Relaxed point defects in Sc2TiO5 (Cmc21)

Each is one defect in a periodic cell, named by the atoms that it adds and removes. Nearby atoms may have rearranged, and its site needn't be the most stable one. Unless it was free, the lattice is the bulk crystal's, which may come from another functional.

Al in place of one Ti atom (AlO50Sc20Ti9, charge +1), loosely relaxed in r2SCAN:
80
Lattice="0 -10.1408 0 0 0 10.2424 -9.6099 -5.0704 0" pbc="T T T"
Ti -9.606 -6.439 1.24
Ti -7.66 -11.507 1.251
Ti -3.842 -11.496 1.254
O -7.701 -6.946 1.345
Ti -5.76 -6.425 1.253
Ti -1.942 -6.437 1.251
O -1.907 -1.877 1.346
O -9.608 -12.055 1.403
O -5.773 -12.014 1.357
O -3.834 -6.943 1.357
O -9.609 -14.854 1.926
O -7.669 -9.773 1.858
O -3.837 -9.767 1.867
O -5.771 -4.696 1.867
O -1.939 -4.703 1.858
O -7.699 -12.471 3.127
O -5.757 -7.393 3.097
O -1.911 -7.401 3.126
O 0 -2.373 3.08
O -3.853 -2.324 3.098
Sc -7.647 -8.207 3.176
Sc -3.845 -8.182 3.201
Sc 0 -8.136 3.156
Sc -5.766 -3.112 3.202
Sc -1.962 -3.137 3.176
O -7.715 -9.606 4.652
O -3.808 -9.586 4.659
O -5.803 -4.517 4.659
O -1.896 -4.536 4.652
O -7.659 -7.13 5.049
Sc 0.001 -1.635 5.045
O -9.606 -14.847 5.139
O -9.608 -12.242 5.105
O -5.764 -12.153 5.069
Sc -7.673 -11.535 5.121
Sc -3.849 -11.522 5.118
O -3.844 -7.082 5.066
Sc -5.759 -6.453 5.118
Sc -1.934 -6.466 5.121
O -1.95 -2.06 5.05
Ti -7.631 -8.788 6.373
Ti -3.779 -8.774 6.381
Ti -5.831 -3.704 6.381
Ti -1.98 -3.719 6.373
O -7.695 -13.282 6.504
Al 0.001 -8.424 6.487
O -5.753 -8.267 6.482
O -1.913 -8.211 6.504
O -3.856 -3.198 6.482
O 0.001 -3.162 6.491
O -0.002 -0.143 6.607
O -7.66 -10.508 6.992
O -3.803 -10.512 6.986
O -5.805 -5.443 6.986
O -1.951 -5.438 6.992
O -9.608 -12.863 8.218
O -7.687 -7.813 8.239
O -1.92 -2.743 8.238
O -5.757 -12.888 8.251
Sc -7.653 -12.089 8.329
Sc -3.848 -12.1 8.316
O -3.849 -7.818 8.253
Sc -5.759 -7.03 8.316
Sc -1.954 -7.02 8.329
Sc 0.001 -2.024 8.344
O -9.607 -5.601 9.724
O -7.701 -10.686 9.785
O -3.852 -10.689 9.777
O -5.751 -5.618 9.777
O -1.898 -5.616 9.785
O -7.691 -13.188 10.203
Sc -7.67 -8.754 10.235
Sc -3.847 -8.756 10.236
Sc 0 -8.737 10.227
O -9.609 -8.109 10.156
O -5.765 -8.117 10.207
O -1.917 -8.118 10.204
Sc -5.762 -3.685 10.235
Sc -1.937 -3.683 10.234
O -3.843 -3.048 10.206

Al in place of one Ti atom (AlO50Sc20Ti9, charge +3), loosely relaxed in r2SCAN:
80
Lattice="0 -10.1408 0 0 0 10.2424 -9.6099 -5.0704 0" pbc="T T T"
Sc -9.598 -13.79 0.028
Sc -3.797 -8.752 0.003
Sc -5.739 -3.669 0
Sc -1.872 -3.593 0.023
Ti -7.639 -11.459 1.247
Ti -3.827 -11.485 1.249
Ti -9.541 -6.437 1.267
Ti -5.724 -6.4 1.256
Ti -1.937 -6.371 1.274
O -9.592 -11.99 1.389
O -5.758 -12.003 1.372
O -7.635 -6.939 1.376
O -3.806 -6.921 1.378
O -1.883 -1.836 1.372
O -7.619 -9.744 1.862
O -3.763 -9.742 1.862
O -5.761 -4.677 1.867
O -1.889 -4.639 1.9
O -9.572 -14.82 1.971
Sc -9.605 -13.175 3.081
O -5.691 -7.364 3.139
O -9.558 -7.347 3.138
O -1.892 -7.304 3.126
Sc -1.894 -3.03 3.148
O -3.838 -2.304 3.13
O -7.714 -12.451 3.165
Sc -7.617 -8.193 3.206
Sc -3.824 -8.203 3.202
Sc -5.77 -3.112 3.198
O -4.293 -9.583 4.631
O -7.842 -9.636 4.674
O -5.724 -4.528 4.665
O -1.85 -4.332 4.719
O -1.615 -10.013 4.864
Sc -1.857 -6.317 4.985
O -5.809 -12.186 5.101
Sc -3.952 -11.5 5.066
O -7.591 -7.109 5.057
Sc -5.677 -6.45 5.112
O -1.909 -1.763 5.092
Sc -7.72 -11.594 5.153
O -0.078 -7.526 5.205
O -3.67 -7.156 5.196
Sc -9.482 -6.546 5.155
O -1.811 -9.228 5.915
Ti -7.732 -8.822 6.379
Ti -4.066 -8.849 6.351
Ti -5.737 -3.728 6.402
O -7.622 -13.34 6.543
O -5.823 -8.28 6.517
O -9.609 -8.174 6.454
Ti -1.923 -3.734 6.528
O -3.777 -3.186 6.474
Al -9.363 -13.789 6.622
O -9.331 -5.391 6.793
O -1.834 -5.503 6.942
O -3.9 -10.555 6.959
O -7.758 -10.537 7.004
O -5.681 -5.46 6.987
O -3.709 -7.859 8.105
O -5.722 -12.875 8.249
O -0.086 -7.868 8.158
O -7.677 -7.788 8.238
O -1.859 -2.717 8.244
Sc -3.822 -12.087 8.333
Sc -5.733 -7.024 8.333
Sc -9.529 -6.898 8.297
Sc -7.634 -12.097 8.355
Sc -1.912 -6.924 8.438
O -7.696 -10.666 9.781
O -3.819 -10.672 9.775
O -9.58 -5.555 9.803
O -5.701 -5.605 9.776
O -1.909 -5.529 9.798
O -7.684 -13.173 10.181
Sc -7.647 -8.719 10.226
O -5.705 -8.106 10.166
O -9.559 -8.033 10.218
O -1.895 -8.035 10.231
O -3.812 -3.014 10.221

Al in place of one Ti atom (AlO50Sc20Ti9, atomic moments summing to 0.9 μB), loosely relaxed in r2SCAN:
80
Lattice="0 -10.1408 0 0 0 10.2424 -9.6099 -5.0704 0" pbc="T T T"
Ti -9.605 -6.437 1.239
Ti -7.693 -11.506 1.257
Ti -3.845 -11.5 1.254
O -7.692 -6.948 1.35
Ti -5.756 -6.43 1.254
Ti -1.908 -6.436 1.257
O -1.916 -1.878 1.349
O -5.776 -12.017 1.36
O 0.001 -6.979 1.389
O -3.831 -6.946 1.36
O -9.609 -14.85 1.882
O -7.688 -9.77 1.862
O -3.835 -9.769 1.866
O -5.771 -4.698 1.866
O -1.918 -4.699 1.862
O -7.706 -12.475 3.136
O -5.76 -7.397 3.105
O -1.904 -7.404 3.136
O -3.849 -2.327 3.106
O 0.001 -2.32 3.1
Sc -7.673 -8.185 3.19
Sc -3.837 -8.176 3.203
Sc -5.773 -3.106 3.203
Sc -1.935 -3.114 3.19
Sc 0 -8.22 3.252
O -7.712 -9.599 4.651
O -3.842 -9.593 4.653
O -5.77 -4.523 4.652
O -1.899 -4.528 4.651
O -0.002 -9.635 4.796
O -5.767 -12.157 5.071
Sc -7.69 -11.537 5.129
Sc -3.848 -11.529 5.12
O -7.677 -7.102 5.056
O -3.841 -7.086 5.069
Sc -9.609 -6.526 5.073
Sc -5.759 -6.459 5.12
Sc -1.917 -6.466 5.129
O -1.931 -2.032 5.058
O -9.609 -12.199 5.155
Ti -7.662 -8.78 6.37
Ti -3.788 -8.779 6.375
Al 0 -8.609 6.417
Ti -5.822 -3.709 6.375
Ti -1.949 -3.709 6.369
O -7.68 -13.326 6.485
O -5.767 -8.257 6.479
O -1.93 -8.256 6.485
O -9.609 -8.216 6.475
O -3.841 -3.188 6.479
O -7.668 -10.507 6.994
O -3.82 -10.519 6.986
O -5.788 -5.449 6.987
O -1.941 -5.437 6.994
O 0 -0.243 6.96
O -9.608 -12.908 8.189
O -5.763 -12.889 8.246
O -7.689 -7.814 8.239
O -3.844 -7.818 8.248
O -1.917 -2.742 8.238
Sc -7.685 -12.109 8.312
Sc -3.846 -12.107 8.313
Sc -9.608 -7.039 8.3
Sc -5.761 -7.037 8.314
Sc -1.922 -7.039 8.312
O -9.606 -5.6 9.732
O -7.724 -10.694 9.781
O -3.855 -10.69 9.777
O -5.75 -5.62 9.777
O -1.879 -5.624 9.781
O -7.69 -13.192 10.194
Sc -7.688 -8.754 10.229
Sc -3.845 -8.751 10.236
Sc 0 -8.742 10.232
O -5.767 -8.125 10.202
O -1.919 -8.122 10.195
Sc -5.765 -3.68 10.235
Sc -1.921 -3.684 10.228
O -3.841 -3.055 10.201
O 0.001 -3.029 10.184

Al in place of one Ti atom (AlO50Sc20Ti9, charge +2, atomic moments summing to 0.9 μB), loosely relaxed in r2SCAN:
80
Lattice="0 -10.1408 0 0 0 10.2424 -9.6099 -5.0704 0" pbc="T T T"
Sc -7.657 -8.755 0.002
Sc -1.95 -3.683 0.003
Ti -7.651 -11.506 1.239
Ti -3.849 -11.494 1.249
Ti -9.605 -6.443 1.241
Ti -5.754 -6.423 1.249
Ti -1.951 -6.437 1.241
O -9.607 -12.039 1.375
O -5.773 -12.019 1.355
O -7.7 -6.948 1.351
O -3.834 -6.949 1.357
O -1.907 -1.878 1.351
O -9.607 -14.86 1.945
O -7.655 -9.776 1.856
O -3.835 -9.769 1.865
O -5.773 -4.697 1.865
O -1.953 -4.707 1.856
O -7.698 -12.461 3.122
Sc 0.001 -8.09 3.106
O -9.609 -7.488 3.076
O -5.745 -7.39 3.105
O -1.91 -7.391 3.123
O -3.865 -2.32 3.106
Sc -7.619 -8.216 3.158
Sc -3.839 -8.188 3.196
Sc -5.771 -3.116 3.195
Sc -1.99 -3.146 3.158
O -7.715 -9.585 4.654
O -3.803 -9.589 4.659
O -5.813 -4.518 4.658
O -1.89 -4.514 4.655
Sc -9.607 -6.817 4.997
O -9.607 -12.246 5.084
O -5.782 -12.161 5.084
Sc -7.672 -11.514 5.1
Sc -3.865 -11.526 5.11
O -7.656 -7.1 5.055
O -3.826 -7.089 5.081
Sc -5.741 -6.454 5.111
Sc -1.935 -6.444 5.102
O -1.949 -2.03 5.053
O -0.045 -9.823 5.264
Ti -7.621 -8.793 6.388
Ti -3.791 -8.784 6.38
Ti -5.82 -3.716 6.381
Ti -1.992 -3.726 6.39
O -7.736 -13.309 6.499
O -5.746 -8.277 6.477
Al -0.001 -8.299 6.518
O -9.609 -8.231 6.496
O -1.873 -8.232 6.501
O -3.86 -3.207 6.475
O -9.598 -5.138 6.59
O -7.667 -10.514 6.982
O -3.8 -10.517 6.983
O -5.802 -5.447 6.984
O -1.946 -5.444 6.985
O -5.766 -12.898 8.236
O -9.608 -12.815 8.236
O -7.681 -7.82 8.232
O -3.84 -7.828 8.239
O -1.924 -2.75 8.232
Sc -7.64 -12.077 8.343
Sc -3.856 -12.101 8.32
Sc -5.749 -7.031 8.322
Sc -1.966 -7.008 8.345
Sc -9.608 -7.145 8.389
O -9.605 -5.607 9.717
O -7.685 -10.678 9.779
O -3.858 -10.692 9.773
O -5.744 -5.62 9.773
O -1.913 -5.607 9.781
O -7.694 -13.185 10.201
Sc -3.845 -8.763 10.238
Sc 0.001 -8.74 10.231
O -9.608 -8.123 10.18
O -5.758 -8.113 10.202
O -1.915 -8.116 10.203
Sc -5.764 -3.691 10.237
O -3.849 -3.044 10.201

Al in place of one Ti atom (AlO100Sc40Ti19, charge -1), loosely relaxed in r2SCAN:
160
Lattice="-5.7659 5.0704 10.2424 -7.6879 0 -10.2424 -3.8439 -10.1408 10.2424" pbc="T T T"
O -7.685 0.374 -8.373
O -7.689 0.586 -5.548
O -9.606 -2.026 -5.156
Sc -7.685 -1.312 -5.079
Ti -9.597 -3.709 -3.865
O -7.686 -3.208 -3.758
Al -7.689 1.379 -3.849
O -9.619 1.858 -3.759
O -9.608 -5.451 -3.252
O -3.845 -0.388 -3.256
O -7.687 -0.362 -3.233
O -7.688 2.269 -2.056
O -9.611 -2.75 -2.006
O -5.765 -2.749 -2.006
Sc -7.688 -1.899 -1.965
O -11.532 2.316 -1.989
Sc -9.614 -7.038 -1.92
Sc -11.527 -1.968 -1.923
Sc -3.847 -1.97 -1.926
O -9.613 -5.618 -0.466
O -11.535 -0.548 -0.462
O -3.843 -0.548 -0.465
O -7.688 -0.549 -0.442
Sc -11.53 -8.752 0.008
O -9.608 -8.122 -0.038
Sc -9.599 -3.677 -0.01
Sc -5.778 -3.674 -0.013
O -3.849 -3.051 -0.037
O -11.528 -3.05 -0.035
O -7.689 -3.041 -0.026
Sc -11.533 1.392 0.003
Sc -7.688 1.384 -0.023
Sc -3.843 1.39 -0.001
O -9.607 2.016 -0.041
O -5.768 2.017 -0.041
Ti -9.605 3.711 1.25
Ti -9.619 -6.427 1.262
Ti -11.532 -1.356 1.259
Ti -7.688 -1.357 1.264
Ti -3.842 -1.359 1.257
Ti -13.451 3.713 1.26
O -11.531 -6.945 1.356
O -7.692 -6.947 1.361
O -9.614 -1.874 1.368
O -5.764 -1.875 1.367
O -1.923 -1.875 1.361
O -11.528 3.196 1.357
O -7.685 3.194 1.357
O -9.609 -4.691 1.87
O -5.771 -4.693 1.868
O -11.533 0.376 1.874
O -7.688 0.38 1.874
O -3.844 0.376 1.87
O -9.616 -7.382 3.126
O -11.535 -2.323 3.124
O -7.687 -2.327 3.129
O -3.839 -2.319 3.12
O -13.451 2.762 3.11
O -9.611 2.753 3.115
O -5.767 2.752 3.118
Sc -7.696 -8.174 3.205
Sc -13.457 -3.109 3.207
Sc -9.612 -3.109 3.205
Sc -5.761 -3.104 3.203
Sc -1.909 -3.093 3.213
Sc -11.541 1.977 3.211
Sc -7.692 1.967 3.199
Sc -3.841 1.969 3.208
Sc -11.532 -8.208 3.253
O -7.693 -9.6 4.649
O -13.45 -4.53 4.66
O -9.627 -4.531 4.66
O -5.768 -4.529 4.656
O -1.921 -4.526 4.654
O -11.537 0.544 4.654
O -7.687 0.544 4.655
O -3.847 0.543 4.652
O -7.691 -7.093 5.078
Sc -13.441 -6.48 5.139
Sc -9.626 -6.481 5.138
Sc -5.772 -6.469 5.127
O -13.457 -2.023 5.083
O -9.611 -2.025 5.084
O -5.766 -2.026 5.082
Sc -11.533 -1.391 5.124
Sc -7.688 -1.393 5.122
Sc -3.839 -1.389 5.125
O -11.531 3.042 5.086
O -7.687 3.045 5.079
Sc -9.611 3.678 5.122
O -11.533 -7.108 5.166
Ti -7.737 -8.787 6.376
Ti -13.462 -3.723 6.378
Ti -9.611 -3.724 6.377
Ti -5.761 -3.718 6.377
Ti -11.54 1.361 6.377
Ti -7.678 1.358 6.378
Ti -3.799 1.357 6.379
O -9.604 -8.285 6.482
O -5.766 -8.258 6.486
O -15.382 -3.196 6.483
O -11.535 -3.202 6.486
O -7.687 -3.199 6.483
O -3.844 -3.201 6.483
O -9.607 1.87 6.482
O -5.77 1.884 6.486
O -13.467 -5.448 7.001
O -9.596 -5.449 7.001
O -5.765 -5.45 6.994
O -11.532 -0.382 6.99
O -7.682 -0.382 6.991
O -3.84 -0.387 6.99
O -3.845 -7.825 8.245
O -13.457 -2.752 8.241
O -9.61 -2.753 8.242
O -5.766 -2.757 8.242
O -7.688 2.313 8.246
O -7.689 -7.827 8.251
Sc -13.44 -7.065 8.307
Sc -9.624 -7.066 8.306
Sc -5.77 -7.046 8.323
Sc -11.533 -1.969 8.32
Sc -7.687 -1.97 8.322
Sc -5.764 3.097 8.321
O -13.44 -5.625 9.771
O -9.621 -5.626 9.772
O -5.759 -5.622 9.779
O -11.54 -0.548 9.774
O -7.691 -0.549 9.778
O -5.765 4.523 9.776
O -5.765 -8.124 10.208
Sc -13.454 -3.687 10.238
Sc -9.611 -3.688 10.237
Sc -5.76 -3.685 10.242
O -11.533 -3.05 10.202
O -7.687 -3.054 10.203
Sc -7.693 1.392 10.245
O -5.769 2.016 10.205
Ti -9.608 -6.432 11.492
Ti -5.756 -6.433 11.506
Ti -11.537 -1.355 11.498
Ti -7.689 -1.357 11.501
O -7.685 -6.947 11.603
O -9.613 -1.876 11.602
O -5.769 -1.878 11.606
O -13.454 -4.694 12.107
O -9.608 -4.695 12.108
O -5.763 -4.694 12.115
O -7.685 0.375 12.116
O -5.762 -7.384 13.369
Sc -9.615 -3.106 13.444
O -11.535 -2.318 13.361
O -7.691 -2.322 13.363
O -9.619 -4.526 14.898
O -7.688 -7.092 15.322
O -9.612 -2.023 15.321
Sc -9.609 -6.468 15.368
Sc -7.692 -1.39 15.366
Ti -9.627 -3.714 16.621
O -9.614 -5.448 17.235

Bi in place of one Ti atom (BiO50Sc20Ti9, charge +1), loosely relaxed in r2SCAN:
80
Lattice="0 -10.1408 0 0 0 10.2424 -9.6099 -5.0704 0" pbc="T T T"
Sc -9.609 -13.826 0.013
Sc -7.674 -8.745 0.021
Sc -3.848 -8.749 0.003
Sc -5.758 -3.68 0.003
Sc -1.932 -3.677 0.021
Ti -9.606 -6.438 1.243
O -9.607 -12.018 1.349
Ti -7.669 -11.497 1.262
Ti -3.839 -11.493 1.259
Ti -5.762 -6.423 1.259
Ti -1.932 -6.429 1.264
O -5.766 -12.013 1.36
O -7.688 -6.939 1.363
O -3.84 -6.943 1.361
O -1.918 -1.87 1.364
O -9.608 -14.83 1.853
O -7.678 -9.771 1.878
O -3.843 -9.759 1.87
O -5.763 -4.689 1.87
O -1.927 -4.702 1.878
Sc -9.609 -13.238 3.134
O -7.688 -12.455 3.117
O -5.764 -7.383 3.109
O -1.92 -7.385 3.117
O -3.844 -2.313 3.109
O 0.001 -2.345 3.103
Sc -7.671 -8.18 3.188
Sc -3.853 -8.175 3.192
Sc -5.755 -3.105 3.192
Sc -1.938 -3.111 3.188
O -9.606 -14.742 4.541
O -7.68 -9.59 4.649
O -1.931 -4.522 4.649
O -3.88 -9.589 4.657
O -5.728 -4.517 4.658
O -5.744 -12.158 5.069
O -9.608 -12.148 5.078
Sc -7.633 -11.504 5.086
Sc -3.833 -11.526 5.103
O -7.68 -7.111 5.072
O -3.863 -7.088 5.067
Sc -5.774 -6.455 5.104
Sc -1.973 -6.435 5.087
O -1.928 -2.041 5.072
Sc 0 -1.494 5.065
Ti -7.692 -8.788 6.381
Ti -3.923 -8.801 6.375
Bi 0 -8.777 6.395
Ti -5.686 -3.727 6.376
Ti -1.917 -3.718 6.379
O -7.597 -13.29 6.498
O -9.608 -8.302 6.47
O -5.78 -8.261 6.483
O -2.01 -8.22 6.499
O -3.826 -3.19 6.484
O -7.66 -10.522 6.974
O -3.85 -10.521 6.987
O -1.949 -5.451 6.974
O -5.757 -5.449 6.988
O -0.005 -0.562 6.976
O -5.727 -12.879 8.252
O -9.607 -12.831 8.258
Sc -3.819 -12.1 8.336
O -7.687 -7.864 8.252
O -3.877 -7.81 8.251
Sc -5.785 -7.03 8.336
O -1.917 -2.793 8.252
Sc -7.599 -12.056 8.351
Sc -9.607 -7.105 8.361
Sc -2.005 -6.986 8.35
O -7.653 -10.671 9.786
O -3.828 -10.682 9.779
O -9.604 -5.622 9.763
O -5.77 -5.612 9.779
O -1.949 -5.602 9.787
O -7.685 -13.182 10.187
O -9.608 -8.129 10.236
O -5.765 -8.109 10.217
O -1.921 -8.111 10.188
O -3.841 -3.038 10.218

Bi in place of one Ti atom (BiO50Sc20Ti9, charge -1), loosely relaxed in r2SCAN:
80
Lattice="0 -10.1408 0 0 0 10.2424 -9.6099 -5.0704 0" pbc="T T T"
Sc -7.677 -8.751 0.027
Sc -3.866 -8.731 0
O -9.608 -8.161 0
Sc -1.931 -3.68 0.028
Ti -9.605 -6.417 1.209
O -9.607 -11.992 1.346
Ti -7.663 -11.512 1.271
Ti -3.827 -11.481 1.257
Ti -5.775 -6.412 1.258
Ti -1.936 -6.442 1.274
O -5.742 -12 1.363
O -7.695 -6.924 1.351
O -3.864 -6.928 1.363
O -1.912 -1.853 1.351
O -9.608 -14.832 1.801
O -7.694 -9.777 1.882
O -3.874 -9.751 1.871
O -5.734 -4.68 1.87
O -1.913 -4.705 1.883
O -7.658 -12.483 3.084
O -5.791 -7.367 3.089
O -1.949 -7.413 3.084
O 0.001 -2.389 3.062
O -3.82 -2.296 3.091
Sc -9.609 -13.245 3.161
Sc -7.681 -8.187 3.182
Sc -3.879 -8.157 3.189
Sc -5.73 -3.09 3.19
Sc -1.929 -3.114 3.182
O -9.606 -14.784 4.441
O -7.585 -9.602 4.634
O -2.022 -4.528 4.634
O -3.87 -9.565 4.653
O -5.738 -4.497 4.652
O 0.001 -6.982 4.915
O -5.71 -12.121 5.01
O -7.687 -7.124 5.045
O -3.898 -7.044 5.003
Sc -9.607 -6.533 5.023
O -1.92 -2.05 5.046
Sc -7.649 -11.527 5.088
Sc -3.812 -11.497 5.108
Sc -1.959 -6.452 5.088
Sc -5.795 -6.428 5.11
Ti -7.691 -8.799 6.355
Ti -3.912 -8.748 6.372
O -9.607 -8.45 6.44
Ti -5.694 -3.679 6.371
Ti -1.917 -3.727 6.355
O -7.481 -13.189 6.511
Bi 0 -8.856 6.46
O -5.781 -8.21 6.481
O -2.129 -8.112 6.509
O -3.823 -3.142 6.482
O -9.603 -5.855 6.913
O -7.64 -10.515 6.971
O -3.832 -10.494 6.984
O -5.777 -5.424 6.986
O -1.964 -5.442 6.973
O -5.692 -12.87 8.299
Sc -3.805 -12.082 8.327
O -7.681 -7.897 8.252
O -3.912 -7.8 8.303
Sc -9.608 -7.162 8.333
Sc -5.801 -7.014 8.328
O -1.924 -2.825 8.252
Sc -7.619 -12.043 8.357
Sc -1.987 -6.97 8.358
O -9.608 -12.605 8.477
O -9.607 -5.618 9.715
O -7.556 -10.666 9.803
O -3.806 -10.664 9.774
O -5.796 -5.595 9.774
O -2.044 -5.595 9.804
Sc -9.608 -13.785 10.233
O -7.661 -13.184 10.231
O -5.782 -8.091 10.235
O -1.944 -8.113 10.233
Sc -5.741 -3.663 10.241
O -3.825 -3.02 10.233

Bi in place of one Ti atom (BiO50Sc20Ti9, atomic moments summing to 0.9 μB), loosely relaxed in r2SCAN:
80
Lattice="0 -10.1408 0 0 0 10.2424 -9.6099 -5.0704 0" pbc="T T T"
Sc -9.607 -13.817 -0.001
Sc -7.675 -8.757 0.025
Sc -3.856 -8.748 0.002
O -9.606 -8.155 0.004
Sc -5.747 -3.68 0.003
Sc -1.929 -3.686 0.025
Ti -9.603 -6.438 1.225
O -9.605 -12.018 1.348
Ti -7.664 -11.514 1.266
Ti -3.829 -11.497 1.259
Ti -5.767 -6.426 1.26
Ti -1.931 -6.446 1.27
O -5.753 -12.015 1.362
O -7.688 -6.94 1.359
O -3.849 -6.944 1.362
O -1.913 -1.87 1.359
O -9.606 -14.84 1.827
O -7.68 -9.783 1.881
O -3.856 -9.764 1.871
O -5.747 -4.693 1.871
O -1.923 -4.713 1.881
O -7.672 -12.478 3.099
O -9.608 -7.448 3.081
O -5.775 -7.385 3.1
O -1.934 -7.408 3.1
O -3.83 -2.315 3.1
Sc -9.608 -13.251 3.153
Sc -7.674 -8.193 3.186
Sc -3.863 -8.175 3.191
Sc -5.742 -3.105 3.192
Sc -1.932 -3.123 3.185
O -9.607 -14.783 4.481
O -7.636 -9.607 4.643
O -1.969 -4.535 4.642
O -3.875 -9.584 4.657
O -5.729 -4.515 4.657
O -9.606 -12.117 4.997
O -5.723 -12.146 5.037
O -3.879 -7.073 5.033
Sc -9.607 -6.564 5.043
Sc -7.641 -11.528 5.088
Sc -3.82 -11.519 5.106
O -7.681 -7.128 5.059
Sc -1.962 -6.457 5.088
Sc -5.783 -6.449 5.108
O -1.923 -2.058 5.058
Bi -9.607 -13.899 6.422
Ti -7.688 -8.804 6.37
Ti -3.911 -8.783 6.375
Ti -5.691 -3.711 6.374
Ti -1.916 -3.732 6.369
O -7.53 -13.243 6.507
O -9.606 -8.382 6.456
O -5.777 -8.243 6.482
O -2.073 -8.17 6.506
O -3.823 -3.174 6.484
O -0.001 -0.697 6.947
O -7.643 -10.528 6.974
O -3.838 -10.515 6.987
O -1.961 -5.456 6.974
O -5.767 -5.444 6.989
O -5.705 -12.883 8.281
Sc -3.809 -12.099 8.333
O -7.681 -7.891 8.255
O -3.895 -7.813 8.281
Sc -5.792 -7.03 8.333
O -1.92 -2.82 8.255
O -9.606 -12.73 8.367
Sc -7.603 -12.061 8.354
Sc -9.606 -7.152 8.352
Sc -1.999 -6.989 8.355
O -9.603 -5.63 9.738
O -7.611 -10.678 9.794
O -3.816 -10.681 9.779
O -5.78 -5.612 9.778
O -1.986 -5.608 9.796
O -7.671 -13.193 10.211
O -5.773 -8.109 10.228
O -1.931 -8.121 10.212
O -3.83 -3.039 10.227

Ca in place of one Sc atom (CaO50Sc19Ti10, charge +1), loosely relaxed in r2SCAN:
80
Lattice="0 -10.1408 0 0 0 10.2424 -9.6099 -5.0704 0" pbc="T T T"
Sc -7.624 -8.702 0.019
Sc -1.984 -3.629 0.019
Ti -7.735 -11.506 1.214
Ti -1.869 -6.429 1.214
O -5.755 -11.968 1.35
Ti -3.868 -11.455 1.283
Ti -5.738 -6.385 1.285
O -3.855 -6.896 1.351
O -0.001 -6.896 1.389
O -7.71 -6.947 1.458
O -1.9 -1.876 1.456
Ti -9.606 -6.449 1.66
O -7.709 -9.734 1.835
O -1.904 -4.658 1.837
O -3.866 -9.729 1.87
O -5.744 -4.659 1.869
O -9.607 -14.876 1.951
O -7.695 -12.433 3.11
O -5.74 -7.364 3.127
O -1.92 -7.363 3.108
O -3.873 -2.293 3.126
Sc -7.598 -8.219 3.221
Sc -3.83 -8.145 3.199
Sc -0.002 -8.136 3.197
Sc -5.784 -3.073 3.197
Sc -2.013 -3.143 3.222
O 0 -2.415 3.235
O -7.586 -9.615 4.642
O -2.036 -4.543 4.643
O -3.834 -9.568 4.655
O -0.005 -9.584 4.666
O -5.784 -4.497 4.653
O -5.762 -12.149 5.083
Sc -7.674 -11.536 5.115
Sc -3.849 -11.497 5.117
O -7.682 -7.082 5.079
O -3.85 -7.077 5.083
O -0.002 -7.082 5.073
Sc -1.938 -6.465 5.113
Sc -5.762 -6.426 5.116
O -1.929 -2.01 5.08
Sc 0 -1.371 5.126
Ti -7.625 -8.8 6.348
Ti -1.992 -3.724 6.347
Ti -3.836 -8.756 6.376
Ti -0.009 -8.707 6.36
Ti -5.785 -3.687 6.375
O 0 -3.243 6.38
O -7.684 -13.321 6.475
O -1.932 -8.25 6.475
O -5.759 -8.244 6.478
O -3.855 -3.176 6.478
O -7.66 -10.512 6.972
O -3.843 -10.494 6.989
O -5.771 -5.425 6.99
O -1.95 -5.438 6.969
O -0.003 -0.341 7.05
Sc -0.002 -2.072 8.03
O -0.002 -7.73 8.12
O -5.756 -12.854 8.233
O -7.693 -7.847 8.211
O -3.854 -7.783 8.234
O -1.92 -2.776 8.214
Sc -7.691 -12.06 8.329
Sc -3.843 -12.073 8.309
Sc -5.769 -7.003 8.312
Sc -1.921 -6.986 8.327
O -3.742 -10.671 9.789
O -7.777 -10.61 9.759
O -5.863 -5.598 9.791
O -1.823 -5.537 9.756
O -9.608 -6.328 9.922
Ca -0.004 -8.997 10.056
O -9.609 -7.815 10.146
O -7.652 -13.108 10.189
Sc -3.84 -8.72 10.228
O -5.768 -8.098 10.203
O -1.967 -8.033 10.19
Sc -5.777 -3.644 10.227
O -3.842 -3.027 10.204
